Relaxed surfaces of SnRh2In2 (P-3m1)

Miller indices refer to the conventional cell with roughly a = 4.5 Å, c = 5.5 Å. A slab's termination, or an adsorbate's site, needn't be the most stable one. Unless it was free, the lattice is the bulk crystal's, which may come from another functional.

A (0001) slab (4 In, 4 Rh and 2 Sn atoms), relaxed in r2SCAN:
10
Lattice="4.4581 0 0 -2.2291 3.8608 0 0 0 23.8884" pbc="T T F"
In 0 2.574 7.207
Rh 2.229 1.287 8.355
Sn 0 0 9.14
Rh 0 2.574 10.02
In 2.229 1.287 11.132
In 0 2.574 12.757
Rh 2.229 1.287 13.869
Sn 0 0 14.749
Rh 0 2.574 15.534
In 2.229 1.287 16.681

A (0001) slab with C added as an adsorbate (1 C, 12 In, 12 Rh and 6 Sn atoms), relaxed in r2SCAN with the first 18 atoms held:
31
Lattice="0 7.7217 0 -6.6872 3.8608 0 0 0 23.8884" pbc="T T F"
In -4.458 2.574 5.957
In 0 2.574 5.957
In -2.229 6.435 5.957
Rh -2.229 1.287 7.105
Rh -4.458 5.148 7.105
Rh 0 5.148 7.105
Sn 0 0 7.89
Sn -2.229 3.861 7.89
Sn -4.458 7.722 7.89
Rh -4.458 2.574 8.77
Rh 0 2.574 8.77
Rh -2.229 6.435 8.77
In -2.229 1.287 9.882
In -4.458 5.148 9.882
In 0 5.148 9.882
In -4.458 2.574 11.507
In 0 2.574 11.507
In -2.229 6.435 11.507
Rh -2.215 1.279 12.627
Rh -6.674 9 12.627
Rh -4.484 5.163 12.737
Sn -2.231 3.862 13.375
Sn -6.666 3.88 13.473
Sn -4.464 7.693 13.473
Rh -2.187 6.434 14.327
Rh -4.437 10.26 14.327
Rh -0.005 2.577 14.453
In -2.389 8.892 15.448
In -6.666 9.206 15.448
In -3.986 4.875 15.689
C -5.915 5.989 15.944

A (0001) slab with C added as an adsorbate (1 C, 12 In, 12 Rh and 6 Sn atoms), relaxed in r2SCAN with the first 18 atoms held:
31
Lattice="0 7.7217 0 -6.6872 3.8608 0 0 0 23.8884" pbc="T T F"
In -4.458 2.574 5.957
In 0 2.574 5.957
In -2.229 6.435 5.957
Rh -2.229 1.287 7.105
Rh -4.458 5.148 7.105
Rh 0 5.148 7.105
Sn 0 0 7.89
Sn -2.229 3.861 7.89
Sn -4.458 7.722 7.89
Rh -4.458 2.574 8.77
Rh 0 2.574 8.77
Rh -2.229 6.435 8.77
In -2.229 1.287 9.882
In -4.458 5.148 9.882
In 0 5.148 9.882
In -4.458 2.574 11.507
In 0 2.574 11.507
In -2.229 6.435 11.507
Rh 0 5.161 12.577
Rh -2.173 1.271 12.679
Rh -4.514 5.131 12.679
Sn -2.257 3.853 13.447
Sn -4.431 7.714 13.447
Sn 0 7.668 13.55
Rh 0 2.708 14.307
Rh -2.267 6.371 14.324
Rh -4.42 10.232 14.324
In 0 5.196 15.438
C 0 1.394 15.628
In -4.362 5.007 15.584
In -2.325 8.868 15.584

A (0001) slab with C added as an adsorbate (1 C, 12 In, 12 Rh and 6 Sn atoms), relaxed in r2SCAN with the first 18 atoms held:
31
Lattice="0 7.7217 0 -6.6872 3.8608 0 0 0 23.8884" pbc="T T F"
In -4.458 2.574 5.957
In 0 2.574 5.957
In -2.229 6.435 5.957
Rh -2.229 1.287 7.105
Rh -4.458 5.148 7.105
Rh 0 5.148 7.105
Sn 0 0 7.89
Sn -2.229 3.861 7.89
Sn -4.458 7.722 7.89
Rh -4.458 2.574 8.77
Rh 0 2.574 8.77
Rh -2.229 6.435 8.77
In -2.229 1.287 9.882
In -4.458 5.148 9.882
In 0 5.148 9.882
In -4.458 2.574 11.507
In 0 2.574 11.507
In -2.229 6.435 11.507
Rh -2.193 1.308 12.723
Rh 0 5.106 12.723
Rh -4.494 5.169 12.723
Sn -2.242 3.869 13.439
Sn -4.445 7.729 13.439
Sn 0 7.706 13.439
Rh 0 2.574 14.349
Rh -4.458 2.574 14.405
Rh -2.229 6.435 14.405
In -4.213 5.006 15.575
In 0 5.431 15.575
In -2.475 8.867 15.575
C 0 2.574 16.069

A (0001) slab (12 In, 12 Rh and 6 Sn atoms), relaxed in r2SCAN with the first 18 atoms held:
30
Lattice="0 7.7217 0 -6.6872 3.8608 0 0 0 23.8884" pbc="T T F"
In -4.458 2.574 5.957
In 0 2.574 5.957
In -2.229 6.435 5.957
Rh -2.229 1.287 7.105
Rh -4.458 5.148 7.105
Rh 0 5.148 7.105
Sn 0 0 7.89
Sn -2.229 3.861 7.89
Sn -4.458 7.722 7.89
Rh -4.458 2.574 8.77
Rh 0 2.574 8.77
Rh -2.229 6.435 8.77
In -2.229 1.287 9.882
In -4.458 5.148 9.882
In 0 5.148 9.882
In -4.458 2.574 11.507
In 0 2.574 11.507
In -2.229 6.435 11.507
Rh -4.458 5.148 12.624
Rh 0.001 5.149 12.623
Rh -2.229 9.008 12.623
Sn 0 0 13.505
Sn -2.229 3.861 13.502
Sn -4.458 7.721 13.505
Rh -4.458 2.574 14.293
Rh 0 2.574 14.291
Rh -2.229 6.434 14.293
In -2.229 1.287 15.445
In -4.457 5.147 15.446
In 0 5.147 15.445

A (0001) slab with CH3 added as an adsorbate (1 C, 3 H, 12 In, 12 Rh and 6 Sn atoms), relaxed in r2SCAN with the first 18 atoms held:
34
Lattice="0 7.7217 0 -6.6872 3.8608 0 0 0 23.8884" pbc="T T F"
In -4.458 2.574 5.957
In 0 2.574 5.957
In -2.229 6.435 5.957
Rh -2.229 1.287 7.105
Rh -4.458 5.148 7.105
Rh 0 5.148 7.105
Sn 0 0 7.89
Sn -2.229 3.861 7.89
Sn -4.458 7.722 7.89
Rh -4.458 2.574 8.77
Rh 0 2.574 8.77
Rh -2.229 6.435 8.77
In -2.229 1.287 9.882
In -4.458 5.148 9.882
In 0 5.148 9.882
In -4.458 2.574 11.507
In 0 2.574 11.507
In -2.229 6.435 11.507
Rh -2.229 1.287 12.619
Rh 0 5.148 12.618
Rh -4.458 5.148 12.753
Sn -6.678 3.866 13.521
Sn -2.238 3.866 13.521
Sn -4.458 7.711 13.521
Rh -0.024 2.588 14.25
Rh -2.205 6.448 14.25
Rh -4.458 10.268 14.25
In -2.229 1.287 15.432
In 0 5.148 15.432
In -4.458 5.148 15.545
C -4.458 5.148 17.713
H -3.592 4.59 18.067
H -5.374 4.677 18.067
H -4.408 6.176 18.067

A (0001) slab with CH3 added as an adsorbate (1 C, 3 H, 12 In, 12 Rh and 6 Sn atoms), relaxed in r2SCAN with the first 18 atoms held:
34
Lattice="0 7.7217 0 -6.6872 3.8608 0 0 0 23.8884" pbc="T T F"
In -4.458 2.574 5.957
In 0 2.574 5.957
In -2.229 6.435 5.957
Rh -2.229 1.287 7.105
Rh -4.458 5.148 7.105
Rh 0 5.148 7.105
Sn 0 0 7.89
Sn -2.229 3.861 7.89
Sn -4.458 7.722 7.89
Rh -4.458 2.574 8.77
Rh 0 2.574 8.77
Rh -2.229 6.435 8.77
In -2.229 1.287 9.882
In -4.458 5.148 9.882
In 0 5.148 9.882
In -4.458 2.574 11.507
In 0 2.574 11.507
In -2.229 6.435 11.507
Rh -2.218 1.293 12.618
Rh 0 5.136 12.618
Rh -4.467 5.153 12.622
Sn 0.001 0.049 13.478
Sn -2.189 3.838 13.461
Sn -4.501 7.696 13.482
Rh -2.23 6.437 14.304
Rh -4.46 10.294 14.305
Rh -0.016 2.58 14.562
In -4.314 5.064 15.409
In -0.005 5.298 15.405
In -2.357 8.94 15.405
C -6.576 6.401 16.774
H -0.75 3.04 17.226
H -6.566 5.384 17.18
H -5.687 6.909 17.162
